Relaxed point defects in SnO2 (Pbcn)

Each is one defect in a periodic cell, named by the atoms that it adds and removes. Nearby atoms may have rearranged, and its site needn't be the most stable one. Unless it was free, the lattice is the bulk crystal's, which may come from another functional.

One interstitial Sn atom (O96Sn49, charge +2), loosely relaxed in r2SCAN:
145
Lattice="9.4426 -5.7577 0 -9.4426 -5.7577 0 0 0 -15.9014" pbc="T T T"
O -3.71 -7.96 -15.476
O 1.013 -7.916 -15.469
O 6.073 -5.076 -15.477
O 1.355 -5.025 -15.457
O 0.929 -2.197 -15.458
O 5.68 -7.956 -15.447
O -8 -5.062 -15.39
O -3.385 -5.1 -15.431
Sn -7.075 -6.79 -14.723
Sn -2.3 -6.714 -14.668
Sn 0.045 -9.523 -14.642
Sn 7.032 -6.692 -14.64
Sn 2.362 -6.609 -14.637
Sn -4.739 -3.791 -14.606
Sn -0.054 -3.796 -14.603
Sn 4.752 -3.79 -14.605
O 8.383 -5.324 -13.812
O -1.264 -8.249 -13.706
O 3.361 -8.213 -13.715
O -1.075 -5.348 -13.709
O 3.713 -5.341 -13.693
O 3.358 -2.493 -13.692
O -1.323 -2.426 -13.671
O -5.781 -5.403 -13.558
O -3.395 -7.029 -12.941
O 1.257 -6.772 -12.872
O 6.069 -6.866 -12.787
O -3.621 -4.024 -12.847
O 0.996 -3.979 -12.818
O 5.846 -4.03 -12.84
O 1.26 -1.03 -12.777
O 1.093 -9.694 -12.732
Sn 8.994 -5.675 -11.969
Sn -2.331 -8.486 -11.943
Sn 2.362 -8.142 -11.929
Sn -4.276 -5.67 -11.888
Sn -0.056 -5.554 -11.925
Sn 4.78 -5.553 -11.932
Sn -7.084 -5.292 -11.927
Sn 2.362 -2.836 -11.928
Sn -2.388 -2.73 -11.914
O -1.341 -6.869 -11.067
O -5.983 -6.788 -11.08
O -5.809 -3.942 -11.127
O -1.098 -9.783 -11.012
O 3.467 -6.773 -10.985
O -1.124 -4.033 -11.017
O 3.726 -3.98 -11.038
O -1.323 -1.277 -10.912
O -8.384 -5.405 -10.299
O -3.395 -8.185 -10.185
O 1.01 -5.342 -10.163
O -3.457 -2.492 -10.151
O 1.365 -2.495 -10.164
O 1.365 -8.216 -10.142
O 5.799 -5.349 -10.148
O -3.66 -5.325 -10.045
Sn 0.018 -9.549 -9.252
Sn -0.029 -3.791 -9.251
Sn 4.777 -3.797 -9.252
Sn -2.309 -6.692 -9.218
Sn 7.022 -6.716 -9.187
Sn 2.361 -6.61 -9.22
Sn -4.764 -3.767 -9.213
Sn -7.087 -6.792 -9.133
O -6.162 -5.063 -8.467
O -5.649 -7.956 -8.398
O -0.957 -7.957 -8.41
O 3.711 -7.917 -8.388
O -1.35 -5.076 -8.379
O 8.107 -5.101 -8.426
O 3.368 -5.026 -8.4
O -1.011 -2.205 -8.379
O 1.024 -9.349 -7.484
O -8.132 -6.458 -7.455
O -3.354 -6.482 -7.468
O 1.346 -6.439 -7.464
O -3.734 -3.59 -7.459
O 1.039 -3.553 -7.501
O 5.785 -3.583 -7.488
O 6.052 -6.454 -7.439
Sn -4.666 -7.782 -6.573
Sn 0.028 -7.756 -6.587
Sn 4.717 -7.757 -6.57
Sn -7.091 -4.881 -6.586
Sn -2.379 -4.889 -6.589
Sn 2.358 -4.861 -6.591
Sn 7.106 -4.881 -6.597
Sn -0.008 -2.028 -6.571
O -1.325 -9.051 -5.756
O -5.721 -6.176 -5.779
O 3.371 -9.056 -5.749
O -1.017 -6.178 -5.748
O 3.697 -6.165 -5.74
O 8.43 -6.183 -5.744
O -1.353 -3.312 -5.739
O 3.389 -3.286 -5.749
O 1.276 -4.583 -4.858
O 6.014 -4.597 -4.863
O 1.283 -10.359 -4.848
O -3.63 -7.482 -4.834
O 1.087 -7.471 -4.848
O 5.793 -7.481 -4.841
O -3.449 -4.605 -4.849
O 1.086 -1.718 -4.849
Sn -2.342 -8.792 -3.982
Sn 2.361 -8.777 -3.977
Sn -4.729 -5.908 -3.982
Sn -0.004 -5.891 -3.98
Sn 4.727 -5.891 -3.975
Sn -2.378 -3.034 -3.973
Sn 2.361 -3.023 -3.978
Sn 0.008 -0.15 -3.973
O -1.27 -10.363 -3.106
O -5.807 -7.476 -3.106
O -1.071 -7.481 -3.114
O 3.635 -7.471 -3.107
O -6.003 -4.601 -3.107
O -1.291 -4.596 -3.092
O 3.448 -4.583 -3.098
O -1.09 -1.724 -3.121
O -3.367 -9.069 -2.216
O 1.351 -9.056 -2.206
O -8.442 -6.176 -2.177
O -3.707 -6.183 -2.211
O 1.025 -6.164 -2.215
O 5.74 -6.178 -2.207
O -3.395 -3.294 -2.199
O 1.333 -3.286 -2.206
Sn -4.712 -7.784 -1.384
Sn 0.005 -7.756 -1.385
Sn 4.695 -7.755 -1.369
Sn -7.072 -4.881 -1.369
Sn -2.383 -4.881 -1.359
Sn 2.365 -4.86 -1.364
Sn 7.102 -4.888 -1.366
Sn -0.054 -2.024 -1.382
O -0.986 -9.348 -0.495
O -6.03 -6.456 -0.499
O -1.33 -6.453 -0.515
O 8.076 -6.482 -0.488
O 3.378 -6.438 -0.491
O -5.745 -3.59 -0.472
O -1.062 -3.583 -0.466
O 3.684 -3.553 -0.454

One interstitial Sn atom (O96Sn49, charge +3, atomic moments summing to 0.9 μB), loosely relaxed in r2SCAN:
145
Lattice="9.4426 -5.7577 0 -9.4426 -5.7577 0 0 0 -15.9014" pbc="T T T"
O -3.713 -7.959 -15.47
O 1.011 -7.919 -15.464
O 6.08 -5.075 -15.471
O 1.356 -5.026 -15.455
O 0.926 -2.196 -15.453
O 5.678 -7.955 -15.443
O -7.997 -5.062 -15.381
O -3.385 -5.099 -15.426
Sn -7.078 -6.791 -14.725
Sn -2.3 -6.715 -14.668
Sn 0.045 -9.523 -14.642
Sn 7.033 -6.692 -14.639
Sn 2.362 -6.61 -14.638
Sn -4.737 -3.788 -14.606
Sn -0.055 -3.799 -14.605
Sn 4.753 -3.791 -14.606
O 8.391 -5.322 -13.801
O -1.263 -8.25 -13.703
O 3.361 -8.214 -13.709
O -1.075 -5.348 -13.705
O 3.712 -5.338 -13.691
O 3.353 -2.485 -13.687
O -1.325 -2.426 -13.669
O -5.779 -5.402 -13.548
O -3.396 -7.029 -12.938
O 1.257 -6.772 -12.871
O 6.07 -6.866 -12.787
O -3.627 -4.025 -12.842
O 0.996 -3.976 -12.817
O 5.845 -4.028 -12.838
O 1.257 -1.023 -12.772
O 1.099 -9.697 -12.726
Sn 8.998 -5.675 -11.964
Sn -2.331 -8.486 -11.942
Sn 2.362 -8.139 -11.929
Sn -4.279 -5.672 -11.892
Sn -0.057 -5.553 -11.924
Sn 4.78 -5.553 -11.933
Sn -7.083 -5.291 -11.928
Sn 2.362 -2.839 -11.928
Sn -2.389 -2.73 -11.915
O -1.344 -6.868 -11.068
O -5.978 -6.781 -11.085
O -5.817 -3.942 -11.131
O -1.093 -9.784 -11.015
O 3.467 -6.773 -10.986
O -1.123 -4.029 -11.018
O 3.727 -3.977 -11.04
O -1.322 -1.275 -10.916
O -8.385 -5.404 -10.308
O -3.394 -8.185 -10.187
O 1.011 -5.338 -10.166
O 5.798 -5.349 -10.151
O -3.457 -2.493 -10.154
O 1.37 -2.486 -10.17
O 1.364 -8.216 -10.147
O -3.668 -5.323 -10.055
Sn 0.017 -9.547 -9.251
Sn -0.03 -3.791 -9.251
Sn 4.778 -3.8 -9.251
Sn -2.311 -6.692 -9.218
Sn 7.022 -6.717 -9.188
Sn 2.361 -6.611 -9.219
Sn -4.765 -3.767 -9.214
Sn -7.084 -6.792 -9.132
O -6.166 -5.063 -8.476
O -5.646 -7.955 -8.404
O -0.955 -7.956 -8.414
O 3.712 -7.92 -8.393
O -1.357 -5.076 -8.385
O 8.107 -5.1 -8.432
O 3.367 -5.027 -8.402
O -1.008 -2.203 -8.385
O 1.025 -9.351 -7.49
O -8.131 -6.457 -7.461
O -3.356 -6.481 -7.473
O 1.346 -6.44 -7.467
O -3.736 -3.592 -7.463
O 1.038 -3.552 -7.506
O 5.785 -3.583 -7.49
O 6.054 -6.454 -7.442
Sn -4.666 -7.784 -6.572
Sn 0.028 -7.757 -6.586
Sn 4.718 -7.758 -6.57
Sn -7.092 -4.882 -6.585
Sn -2.38 -4.891 -6.588
Sn 2.358 -4.862 -6.59
Sn 7.106 -4.882 -6.596
Sn -0.008 -2.029 -6.571
O -1.326 -9.052 -5.758
O 3.369 -9.057 -5.753
O -5.72 -6.176 -5.782
O -1.015 -6.178 -5.751
O 3.387 -3.286 -5.752
O 3.7 -6.165 -5.742
O 8.432 -6.183 -5.747
O -1.356 -3.312 -5.743
O 1.276 -4.584 -4.858
O 6.015 -4.598 -4.863
O 1.086 -1.719 -4.85
O 1.284 -10.36 -4.849
O -3.63 -7.482 -4.835
O 1.086 -7.473 -4.849
O 5.793 -7.483 -4.842
O -3.45 -4.606 -4.85
Sn -2.342 -8.793 -3.982
Sn 2.361 -8.778 -3.978
Sn -4.728 -5.908 -3.982
Sn -0.005 -5.892 -3.98
Sn 4.727 -5.892 -3.975
Sn -2.378 -3.035 -3.973
Sn 2.361 -3.023 -3.978
Sn 0.008 -0.151 -3.973
O -1.27 -10.363 -3.105
O -5.806 -7.476 -3.105
O -1.071 -7.482 -3.114
O 3.636 -7.472 -3.107
O -6.003 -4.602 -3.106
O -1.291 -4.597 -3.092
O 3.447 -4.583 -3.097
O -1.09 -1.725 -3.12
O -3.364 -9.069 -2.212
O 1.353 -9.056 -2.203
O -8.442 -6.176 -2.173
O -3.71 -6.183 -2.208
O 1.023 -6.165 -2.213
O 5.738 -6.178 -2.204
O -3.394 -3.294 -2.197
O 1.335 -3.285 -2.203
Sn -4.712 -7.785 -1.384
Sn 0.004 -7.758 -1.385
Sn 4.694 -7.757 -1.37
Sn -7.071 -4.882 -1.37
Sn -2.384 -4.881 -1.36
Sn 2.365 -4.862 -1.366
Sn 7.103 -4.89 -1.367
Sn -0.054 -2.026 -1.383
O -0.983 -9.35 -0.491
O -6.031 -6.455 -0.494
O -1.332 -6.454 -0.513
O 8.079 -6.481 -0.482
O 3.377 -6.439 -0.488
O -5.745 -3.592 -0.466
O -1.062 -3.583 -0.465
O 3.685 -3.552 -0.45

O in place of one Sn atom (O97Sn47, charge +2, atomic moments summing to 3.3 μB), loosely relaxed in r2SCAN:
144
Lattice="9.4426 -5.7577 0 -9.4426 -5.7577 0 0 0 -15.9014" pbc="T T T"
O 0.988 -7.913 -15.451
O -3.361 -5.056 -15.453
O 5.67 -7.958 -15.441
O -3.73 -7.933 -15.433
O -8.065 -5.05 -15.413
O 1.39 -5.049 -15.437
O 6.136 -5.045 -15.417
O 0.97 -2.163 -15.413
Sn 0.014 -9.505 -14.625
Sn -7.058 -6.68 -14.61
Sn 2.355 -6.652 -14.574
Sn 7.037 -6.729 -14.621
Sn -2.371 -6.64 -14.595
Sn -4.751 -3.812 -14.606
Sn 0.016 -3.796 -14.589
Sn 4.73 -3.781 -14.582
O 8.21 -5.197 -13.821
O 3.35 -8.267 -13.708
O -1.327 -8.228 -13.698
O -5.776 -5.359 -13.695
O 3.74 -5.383 -13.705
O -1.026 -5.347 -13.697
O 3.378 -2.497 -13.706
O -1.303 -2.442 -13.686
O 1.173 -9.789 -12.884
O -3.662 -4.052 -12.853
O 1.231 -1.155 -12.853
O -3.449 -6.889 -12.83
O 1.301 -6.905 -12.799
O 6.044 -6.916 -12.788
O 1.071 -4.026 -12.819
O 5.8 -4.036 -12.813
Sn -2.413 -8.45 -11.978
Sn -2.392 -2.78 -11.985
Sn 2.41 -8.433 -11.883
Sn -4.736 -5.596 -11.93
Sn 0.005 -5.609 -11.931
Sn 4.743 -5.601 -11.917
Sn 2.359 -2.757 -11.922
O 8.83 -5.48 -11.493
O -1.266 -6.962 -11.066
O -6.079 -6.873 -11.116
O -1.054 -3.972 -11.073
O -1.132 -9.96 -11.007
O 3.452 -6.878 -11.025
O -5.735 -3.981 -11.05
O 3.671 -4.019 -11.049
O -1.302 -0.809 -11.008
O -3.329 -8.273 -10.161
O 1.337 -8.213 -10.154
O -3.692 -5.365 -10.166
O 1.003 -5.348 -10.156
O 1.342 -2.47 -10.155
O -3.282 -2.444 -10.175
O 5.727 -5.36 -10.122
O -8.283 -5.23 -10.107
Sn -2.327 -6.67 -9.281
Sn -7.075 -6.649 -9.287
Sn 2.369 -6.631 -9.261
Sn -4.701 -3.772 -9.274
Sn -0.004 -3.764 -9.277
Sn 4.711 -3.772 -9.267
Sn 0.072 -9.564 -9.204
Sn 7.031 -6.631 -9.169
O -0.957 -7.952 -8.43
O -5.681 -7.901 -8.449
O 3.771 -7.907 -8.438
O -6.073 -5.043 -8.415
O -1.371 -5.047 -8.442
O 3.337 -5.029 -8.414
O 8.074 -5.036 -8.39
O -0.976 -2.135 -8.449
O -8.067 -6.475 -7.482
O -3.336 -6.479 -7.498
O 1.37 -6.468 -7.48
O -3.698 -3.568 -7.5
O 0.989 -3.589 -7.487
O 5.725 -3.589 -7.486
O 1.033 -9.335 -7.434
O 6.063 -6.446 -7.42
Sn -4.697 -7.756 -6.613
Sn 4.718 -7.765 -6.588
Sn 0.019 -7.745 -6.597
Sn -7.077 -4.897 -6.595
Sn -2.364 -4.878 -6.62
Sn 2.348 -4.871 -6.601
Sn 7.078 -4.853 -6.575
Sn 0.018 -1.994 -6.609
O 3.382 -9.062 -5.751
O -5.715 -6.177 -5.76
O -1 -6.157 -5.766
O 3.702 -6.17 -5.751
O 8.436 -6.166 -5.758
O -1.353 -3.281 -5.775
O 3.373 -3.281 -5.768
O -1.341 -9.032 -5.746
O -3.636 -7.487 -4.856
O -3.43 -4.612 -4.865
O 1.286 -4.598 -4.851
O 1.083 -1.73 -4.851
O 1.295 -10.381 -4.844
O 1.082 -7.484 -4.847
O 5.792 -7.492 -4.842
O 6.005 -4.6 -4.838
Sn -2.357 -8.783 -3.968
Sn 2.358 -8.799 -3.98
Sn -4.711 -5.915 -3.978
Sn 0.006 -5.903 -3.981
Sn 4.722 -5.912 -3.975
Sn -2.359 -3.038 -3.985
Sn 2.369 -3.031 -3.977
Sn 0.003 -0.163 -3.977
O -1.276 -10.37 -3.107
O -5.789 -7.491 -3.101
O -1.075 -7.475 -3.105
O 3.635 -7.487 -3.106
O -6 -4.614 -3.102
O -1.278 -4.603 -3.101
O 3.443 -4.607 -3.101
O -1.074 -1.737 -3.105
O -3.358 -9.056 -2.188
O 1.349 -9.051 -2.198
O -8.442 -6.175 -2.181
O -3.701 -6.179 -2.2
O 1.016 -6.163 -2.201
O 5.722 -6.172 -2.181
O -3.37 -3.294 -2.198
O 1.363 -3.29 -2.183
Sn -4.72 -7.768 -1.354
Sn 4.69 -7.775 -1.367
Sn -0.007 -7.746 -1.366
Sn -7.078 -4.886 -1.36
Sn -2.349 -4.883 -1.357
Sn 2.385 -4.889 -1.351
Sn 7.11 -4.893 -1.361
Sn -0.015 -2.018 -1.353
O -0.989 -9.346 -0.495
O -6.081 -6.478 -0.483
O -1.356 -6.468 -0.469
O 3.365 -6.48 -0.462
O 8.066 -6.502 -0.48
O -5.74 -3.604 -0.481
O -1.005 -3.596 -0.456
O 3.739 -3.603 -0.47

O in place of one Sn atom (O97Sn47, charge -2), loosely relaxed in r2SCAN:
144
Lattice="9.4426 -5.7577 0 -9.4426 -5.7577 0 0 0 -15.9014" pbc="T T T"
O -3.716 -7.913 -15.455
O -8.034 -5.052 -15.464
O 6.006 -5.068 -15.464
O -3.353 -4.989 -15.467
O 1.005 -2.18 -15.454
O 5.718 -7.885 -15.415
O 1.363 -5.044 -15.407
O 0.717 -7.779 -15.247
Sn -7.13 -6.561 -14.56
Sn -2.392 -6.573 -14.625
Sn -4.705 -3.724 -14.552
Sn 0.007 -3.728 -14.566
Sn 4.736 -3.734 -14.58
Sn 2.355 -6.598 -14.482
Sn 7.099 -6.563 -14.535
O 0.067 -8.672 -14.349
O 3.368 -8.202 -13.701
O -1.159 -8 -13.717
O -5.614 -5.39 -13.734
O -1.019 -5.304 -13.718
O 3.713 -5.305 -13.684
O -1.368 -2.47 -13.721
O 3.378 -2.441 -13.731
O 8.243 -5.306 -13.559
O -3.351 -6.924 -12.828
O 5.942 -6.943 -12.797
O -3.604 -4.03 -12.805
O 1.087 -4.038 -12.809
O 5.791 -3.978 -12.804
O 1.25 -1.227 -12.831
O 1.332 -6.869 -12.724
O 1.382 -10.022 -12.637
Sn 0.015 -11.309 -12.033
Sn -2.298 -8.505 -11.952
Sn 2.37 -2.714 -11.956
Sn 2.361 -8.531 -11.907
Sn -4.68 -5.601 -11.933
Sn -0.01 -5.588 -11.937
Sn 4.733 -5.601 -11.921
Sn -2.346 -2.69 -11.931
O -5.992 -6.895 -11.066
O 3.649 -4.025 -11.055
O -1.023 -9.74 -11.046
O -1.266 -6.906 -11.049
O 3.458 -6.916 -11.034
O -5.702 -4.009 -11.029
O -1.07 -4.017 -11.049
O -1.266 -1.138 -11.046
O -3.348 -8.238 -10.167
O 1.382 -8.243 -10.097
O -8.491 -5.414 -10.096
O -3.681 -5.374 -10.138
O 1.003 -5.361 -10.137
O 5.746 -5.34 -10.145
O -3.337 -2.478 -10.122
O 1.392 -2.503 -10.14
Sn 0.015 -9.543 -9.287
Sn -2.326 -6.663 -9.291
Sn -7.075 -6.635 -9.308
Sn 2.388 -6.643 -9.296
Sn 7.129 -6.637 -9.308
Sn -4.704 -3.768 -9.281
Sn 0 -3.766 -9.298
Sn 4.714 -3.752 -9.307
O -5.702 -7.913 -8.433
O -0.974 -7.937 -8.415
O 3.742 -7.93 -8.406
O -1.363 -5.05 -8.419
O -6.086 -5.044 -8.418
O 3.358 -5.041 -8.421
O 8.066 -5.035 -8.418
O -0.97 -2.17 -8.419
O 0.99 -9.372 -7.467
O -8.045 -6.497 -7.472
O -3.34 -6.492 -7.491
O 1.384 -6.494 -7.482
O 6.102 -6.495 -7.5
O -3.728 -3.615 -7.472
O 0.992 -3.615 -7.486
O 5.704 -3.602 -7.499
Sn -4.717 -7.765 -6.626
Sn 0.017 -7.772 -6.612
Sn 4.735 -7.765 -6.616
Sn -7.086 -4.884 -6.613
Sn -2.365 -4.897 -6.617
Sn 2.349 -4.892 -6.62
Sn 7.061 -4.893 -6.63
Sn 0.022 -2.01 -6.624
O -1.368 -9.06 -5.778
O -5.727 -6.173 -5.765
O -0.997 -6.18 -5.765
O 3.708 -6.183 -5.76
O 8.435 -6.183 -5.777
O -1.354 -3.299 -5.773
O 3.359 -3.301 -5.764
O 3.374 -9.058 -5.742
O 1.286 -10.388 -4.853
O -3.653 -7.499 -4.88
O 5.797 -7.5 -4.861
O -3.439 -4.629 -4.861
O 1.274 -4.639 -4.861
O 5.969 -4.633 -4.893
O 1.07 -1.761 -4.863
O 1.078 -7.519 -4.846
Sn -2.394 -8.826 -3.998
Sn -4.731 -5.929 -3.975
Sn 0 -5.947 -3.964
Sn 4.71 -5.935 -3.969
Sn 2.344 -3.065 -3.971
Sn -2.36 -3.047 -3.99
Sn -0.008 -0.179 -3.984
Sn 2.358 -8.822 -3.946
O -1.331 -10.413 -3.163
O -1.114 -7.507 -3.154
O -5.803 -7.519 -3.134
O 3.651 -7.513 -3.091
O 3.383 -4.667 -3.103
O -6.024 -4.641 -3.083
O -1.29 -4.624 -3.128
O -1.074 -1.759 -3.115
O -3.48 -9.1 -2.286
O 1.354 -9.036 -2.161
O -8.427 -6.192 -2.233
O -3.701 -6.183 -2.22
O 0.957 -6.218 -2.16
O 5.707 -6.175 -2.195
O -3.38 -3.283 -2.217
O 1.329 -3.313 -2.198
Sn -4.743 -7.778 -1.358
Sn -0.133 -7.849 -1.35
Sn -2.354 -4.852 -1.365
Sn 4.712 -7.747 -1.305
Sn -7.086 -4.89 -1.284
Sn 2.331 -4.905 -1.32
Sn 7.074 -4.869 -1.333
Sn -0.017 -1.972 -1.322
O -1.187 -9.278 -0.587
O -6.054 -6.517 -0.491
O 8.025 -6.497 -0.492
O -1.388 -6.429 -0.503
O -5.682 -3.59 -0.467
O -0.981 -3.597 -0.489
O 3.726 -3.634 -0.486
O 3.251 -6.544 -0.445

O in place of one Sn atom (O97Sn47, charge +1, atomic moments summing to 0.7 μB), loosely relaxed in r2SCAN:
144
Lattice="9.4426 -5.7577 0 -9.4426 -5.7577 0 0 0 -15.9014" pbc="T T T"
O 1.022 -7.897 -15.453
O -8.064 -5.065 -15.454
O -3.363 -5.046 -15.457
O 5.697 -7.954 -15.45
O -3.733 -7.926 -15.439
O 1.392 -5.041 -15.44
O 6.116 -5.048 -15.419
O 0.98 -2.16 -15.416
Sn -7.062 -6.651 -14.611
Sn 7.041 -6.707 -14.608
Sn -2.379 -6.634 -14.589
Sn 2.376 -6.642 -14.574
Sn -4.749 -3.784 -14.6
Sn 0.02 -3.786 -14.589
Sn 4.731 -3.766 -14.576
Sn 0.111 -9.487 -14.51
O 8.192 -5.173 -13.786
O -1.347 -8.204 -13.713
O 3.401 -8.216 -13.706
O -5.749 -5.36 -13.716
O 3.737 -5.359 -13.709
O -1.031 -5.329 -13.702
O 3.371 -2.48 -13.714
O -1.31 -2.441 -13.694
O -3.654 -4.055 -12.851
O 1.22 -1.14 -12.858
O 1.051 -9.75 -12.8
O -3.456 -6.888 -12.821
O 1.31 -6.864 -12.815
O 6.055 -6.908 -12.779
O 1.064 -4 -12.815
O 5.773 -4.033 -12.797
Sn -2.401 -8.461 -11.993
Sn -2.39 -2.78 -11.987
Sn 2.318 -8.521 -11.942
Sn -4.744 -5.593 -11.935
Sn 0.006 -5.603 -11.94
Sn 4.711 -5.627 -11.921
Sn 2.364 -2.743 -11.929
O 8.819 -5.475 -11.52
O -1.268 -6.954 -11.068
O -6.068 -6.881 -11.104
O 3.424 -6.927 -11.058
O -5.741 -3.989 -11.055
O -1.056 -3.971 -11.071
O -1.199 -9.988 -10.976
O 3.653 -4.03 -11.046
O -1.281 -0.817 -11.023
O -3.321 -8.281 -10.163
O -3.694 -5.363 -10.164
O 0.997 -5.348 -10.157
O 1.347 -2.471 -10.157
O -3.273 -2.446 -10.171
O 1.331 -8.219 -10.14
O 5.7 -5.38 -10.119
O -8.326 -5.267 -10.08
Sn -2.329 -6.669 -9.291
Sn -7.078 -6.644 -9.288
Sn 2.375 -6.647 -9.296
Sn -4.715 -3.766 -9.287
Sn -0.004 -3.763 -9.283
Sn 4.708 -3.774 -9.278
Sn 0.066 -9.563 -9.222
Sn 7.034 -6.622 -9.179
O -0.974 -2.132 -8.451
O -0.969 -7.955 -8.428
O -5.684 -7.906 -8.449
O 3.775 -7.904 -8.436
O -6.071 -5.045 -8.41
O -1.369 -5.048 -8.441
O 3.336 -5.038 -8.424
O 8.069 -5.034 -8.382
O -8.057 -6.486 -7.471
O -3.334 -6.485 -7.498
O 1.377 -6.479 -7.493
O -3.703 -3.576 -7.504
O 0.984 -3.595 -7.487
O 5.716 -3.596 -7.485
O 1.02 -9.346 -7.435
O 6.073 -6.454 -7.418
Sn -4.7 -7.759 -6.618
Sn 4.721 -7.767 -6.595
Sn 0.021 -7.747 -6.607
Sn -7.078 -4.895 -6.6
Sn -2.365 -4.882 -6.626
Sn 2.348 -4.883 -6.614
Sn 7.079 -4.852 -6.577
Sn 0.018 -1.995 -6.613
O 3.381 -9.062 -5.753
O -5.715 -6.178 -5.762
O -0.998 -6.161 -5.763
O 3.71 -6.171 -5.75
O 8.437 -6.168 -5.754
O -1.354 -3.282 -5.778
O 3.368 -3.288 -5.773
O -1.34 -9.032 -5.743
O -3.634 -7.493 -4.859
O 1.083 -7.489 -4.853
O -3.429 -4.616 -4.869
O 1.288 -4.613 -4.855
O 1.078 -1.74 -4.852
O 1.297 -10.383 -4.846
O 5.796 -7.496 -4.845
O 6.011 -4.601 -4.836
Sn -2.352 -8.786 -3.961
Sn 2.361 -8.798 -3.979
Sn -4.71 -5.92 -3.981
Sn 0.011 -5.92 -3.972
Sn 4.731 -5.915 -3.971
Sn -2.355 -3.042 -3.986
Sn 2.366 -3.041 -3.981
Sn 0.005 -0.165 -3.975
O -1.27 -10.369 -3.094
O -5.783 -7.501 -3.11
O -1.066 -7.488 -3.092
O 3.646 -7.489 -3.107
O -6 -4.618 -3.11
O -1.279 -4.614 -3.107
O 3.444 -4.612 -3.104
O -1.073 -1.741 -3.102
O -3.346 -9.053 -2.179
O 1.349 -9.051 -2.206
O -8.43 -6.183 -2.198
O -3.699 -6.181 -2.207
O 1.017 -6.173 -2.192
O 5.746 -6.16 -2.184
O -3.368 -3.294 -2.205
O 1.361 -3.293 -2.191
Sn -4.72 -7.768 -1.352
Sn 4.711 -7.758 -1.361
Sn -7.078 -4.879 -1.362
Sn -2.349 -4.881 -1.354
Sn -0.007 -7.763 -1.33
Sn 2.385 -4.886 -1.347
Sn 7.136 -4.872 -1.323
Sn -0.007 -2.008 -1.345
O -6.076 -6.474 -0.497
O -1.36 -6.465 -0.468
O 3.38 -6.467 -0.471
O 8.079 -6.496 -0.466
O -5.725 -3.594 -0.493
O -0.994 -3.598 -0.467
O 3.74 -3.6 -0.473
O -0.954 -9.358 -0.425
